Relaxed structures from a DFT study of the gas-phase ligand exchange CoCl2 + BH3 → CoHCl + BH2Cl

They can include metastable forms and fragments. Learned potentials proposed many of the starting structures.

An intermediate (1 B, 2 Cl, 1 Co and 3 H atoms, quartet), relaxed in ωB97X-D3(BJ):
7
pbc="F F F"
Co 1.003 -0.027 0.44
Cl -1.003 -0.943 1.278
Cl 3.07 0.255 0.753
B -0.869 0.028 -0.391
H -1.877 0.151 -1.006
H 0.03 -0.598 -1.025
H -0.354 1.133 -0.049
